Relaxed structures from a DFT study of interstitial C inside the layer in free-standing monolayer 2H-MoS2

They can include metastable forms and reference structures, such as a clean host or a free molecule. Learned potentials proposed many of the starting structures, and made any amorphous part.

A slab (CMo81S162, charge -2), relaxed in r2SCAN+rVV10:
244
Lattice="28.5506 0 0 -14.2753 24.7256 0 0 0 19" pbc="T T F"
S 12.776 23.25 7.476
S -0.47 1.425 8.082
S 11.077 20.995 8.215
S 7.92 21.063 8.239
S 9.503 1.828 8.342
S 12.682 1.832 8.331
S 15.859 1.838 8.325
S 19.033 1.847 8.324
S 22.195 1.86 8.331
S 25.281 1.945 8.307
S 7.914 4.569 8.346
S 11.095 4.574 8.338
S 14.274 4.579 8.338
S 17.451 4.585 8.344
S 3.156 7.318 8.344
S 6.332 7.313 8.337
S 9.509 7.316 8.334
S 12.688 7.32 8.338
S 15.864 7.324 8.346
S -4.756 10.076 8.35
S -1.587 10.081 8.339
S 1.581 10.075 8.331
S 4.75 10.068 8.322
S 7.925 10.063 8.321
S 11.103 10.063 8.327
S 14.279 10.066 8.338
S 17.453 10.069 8.349
S -6.341 12.819 8.344
S -3.173 12.824 8.334
S -0.004 12.824 8.322
S 3.166 12.82 8.31
S 6.339 12.812 8.304
S 9.517 12.808 8.309
S 12.695 12.808 8.323
S 15.87 12.811 8.338
S 19.041 12.815 8.345
S 11.109 15.55 8.299
S -7.923 15.563 8.339
S -4.757 15.568 8.332
S -1.59 15.57 8.319
S 1.58 15.569 8.302
S 4.752 15.563 8.289
S 7.927 15.553 8.286
S 14.289 15.551 8.32
S 17.461 15.556 8.335
S -9.502 18.309 8.333
S -6.34 18.314 8.333
S -3.174 18.317 8.322
S -0.006 18.317 8.305
S 3.163 18.315 8.284
S 6.336 18.308 8.265
S 9.509 18.287 8.26
S 12.707 18.283 8.283
S 15.891 18.29 8.315
S 14.346 20.991 8.265
S -11.077 21.059 8.327
S -7.926 21.065 8.34
S -4.76 21.064 8.332
S -1.591 21.065 8.316
S 1.579 21.066 8.296
S 4.749 21.066 8.271
S -6.354 23.811 8.346
S -3.179 23.81 8.33
S -0.005 23.814 8.315
S 3.169 23.819 8.3
S 6.348 23.827 8.28
S 9.565 23.862 8.264
S 6.315 1.826 8.361
S 3.087 1.85 8.415
S 1.556 4.525 8.38
S -1.559 4.584 8.353
S 4.734 4.563 8.372
S 20.623 4.592 8.355
S 23.785 4.614 8.357
S -3.165 7.333 8.355
S 0.001 7.328 8.356
S 19.038 7.329 8.355
S 22.208 7.337 8.36
S 20.624 10.074 8.353
S -12.693 23.831 8.379
S -9.531 23.823 8.364
C 12.798 24.668 8.43
Mo 12.697 21.921 9.708
Mo 25.398 0.127 9.824
Mo 3.173 16.489 9.847
Mo 6.342 16.485 9.834
Mo 9.511 16.475 9.838
Mo 1.588 19.234 9.85
Mo 4.759 19.233 9.827
Mo 7.929 19.229 9.807
Mo 11.093 19.207 9.811
Mo 3.175 21.978 9.843
Mo 6.348 21.979 9.815
Mo 9.532 21.978 9.763
Mo 7.938 24.723 9.843
Mo 3.172 0 9.94
Mo 0.022 0.07 9.939
Mo 4.745 2.74 9.937
Mo 7.921 2.74 9.903
Mo 11.098 2.742 9.891
Mo 14.272 2.743 9.886
Mo 17.444 2.744 9.887
Mo 20.611 2.748 9.895
Mo 26.945 2.724 9.867
Mo 23.758 2.787 9.915
Mo -3.168 5.503 9.908
Mo 0.023 5.514 9.928
Mo 3.16 5.507 9.923
Mo 6.335 5.492 9.905
Mo 9.509 5.488 9.893
Mo 12.684 5.489 9.892
Mo 15.859 5.491 9.898
Mo 19.032 5.496 9.908
Mo 22.203 5.512 9.918
Mo 4.752 8.247 9.888
Mo 7.923 8.239 9.885
Mo 11.097 8.236 9.887
Mo 14.272 8.237 9.896
Mo 17.447 8.241 9.906
Mo 20.621 8.249 9.913
Mo -4.753 8.252 9.911
Mo -1.58 8.261 9.905
Mo 1.584 8.258 9.901
Mo -6.34 10.994 9.905
Mo -3.168 11.001 9.897
Mo 0.002 11.004 9.887
Mo 3.17 10.999 9.876
Mo 6.34 10.991 9.87
Mo 9.511 10.985 9.874
Mo 12.686 10.983 9.885
Mo 15.862 10.985 9.897
Mo 19.037 10.99 9.905
Mo -7.925 13.737 9.899
Mo -4.753 13.742 9.893
Mo -1.583 13.746 9.881
Mo 1.587 13.746 9.867
Mo 4.757 13.742 9.856
Mo 7.926 13.734 9.855
Mo 11.099 13.729 9.865
Mo 14.276 13.729 9.883
Mo 17.453 13.731 9.896
Mo -9.508 16.479 9.892
Mo -6.337 16.484 9.891
Mo -3.167 16.488 9.88
Mo 0.003 16.49 9.864
Mo 12.689 16.471 9.858
Mo 15.87 16.471 9.882
Mo -11.092 19.22 9.882
Mo -7.921 19.228 9.891
Mo -4.752 19.231 9.885
Mo -1.582 19.233 9.87
Mo 14.29 19.201 9.853
Mo -9.508 21.974 9.901
Mo -6.339 21.974 9.896
Mo -3.168 21.976 9.882
Mo 0.003 21.978 9.864
Mo 15.862 21.958 9.86
Mo -7.932 24.72 9.914
Mo -4.758 24.72 9.894
Mo -1.586 24.722 9.881
Mo 1.587 24.723 9.868
Mo 4.761 24.723 9.855
Mo 1.583 2.806 10.047
S 7.958 21.071 11.346
S 11.117 21.073 11.312
S 12.672 23.76 11.302
S 12.688 1.823 11.441
S 15.86 1.819 11.436
S 19.028 1.811 11.435
S 22.191 1.8 11.441
S 11.097 4.573 11.447
S 14.27 4.57 11.447
S 6.337 7.333 11.446
S 9.508 7.325 11.443
S 12.681 7.322 11.447
S 1.59 10.096 11.444
S 4.757 10.086 11.433
S 7.923 10.078 11.431
S 11.093 10.073 11.437
S 14.268 10.072 11.447
S -3.162 12.835 11.447
S 0.008 12.839 11.435
S 3.177 12.837 11.422
S 6.341 12.83 11.415
S 9.507 12.824 11.419
S 12.68 12.821 11.432
S 15.858 12.82 11.447
S -4.748 15.576 11.444
S -1.575 15.579 11.431
S 1.596 15.581 11.415
S 4.763 15.581 11.401
S 7.925 15.575 11.398
S 11.091 15.571 11.409
S 14.267 15.567 11.429
S 17.45 15.566 11.446
S -9.512 18.313 11.444
S -6.335 18.316 11.445
S -3.16 18.319 11.435
S 0.013 18.321 11.417
S 3.184 18.323 11.396
S 6.353 18.327 11.377
S 9.508 18.322 11.374
S 12.673 18.316 11.397
S 15.86 18.31 11.429
S -11.112 21.051 11.436
S -4.748 21.059 11.444
S -1.574 21.061 11.428
S 1.599 21.061 11.407
S 4.776 21.062 11.382
S 14.234 21.063 11.362
S -3.165 23.804 11.441
S 0.008 23.802 11.426
S 3.182 23.798 11.41
S 6.359 23.791 11.39
S 9.545 23.792 11.358
S 3.181 1.822 11.52
S 6.347 1.825 11.473
S 9.516 1.825 11.451
S -0.024 1.864 11.49
S 25.363 1.854 11.455
S -1.582 4.576 11.455
S 1.592 4.642 11.524
S 4.754 4.587 11.471
S 7.925 4.576 11.454
S 17.443 4.569 11.453
S 20.616 4.573 11.463
S 23.794 4.604 11.475
S -3.16 7.334 11.462
S 3.175 7.349 11.459
S 15.856 7.322 11.455
S 19.032 7.326 11.464
S 22.209 7.342 11.471
S 0.002 7.353 11.469
S -4.749 10.086 11.461
S -1.579 10.095 11.453
S 17.445 10.074 11.458
S 20.623 10.082 11.464
S -6.336 12.829 11.455
S 19.037 12.824 11.456
S -7.923 15.571 11.45
S -7.924 21.055 11.452
S -12.679 23.761 11.482
S -9.51 23.794 11.474
S -6.337 23.802 11.457
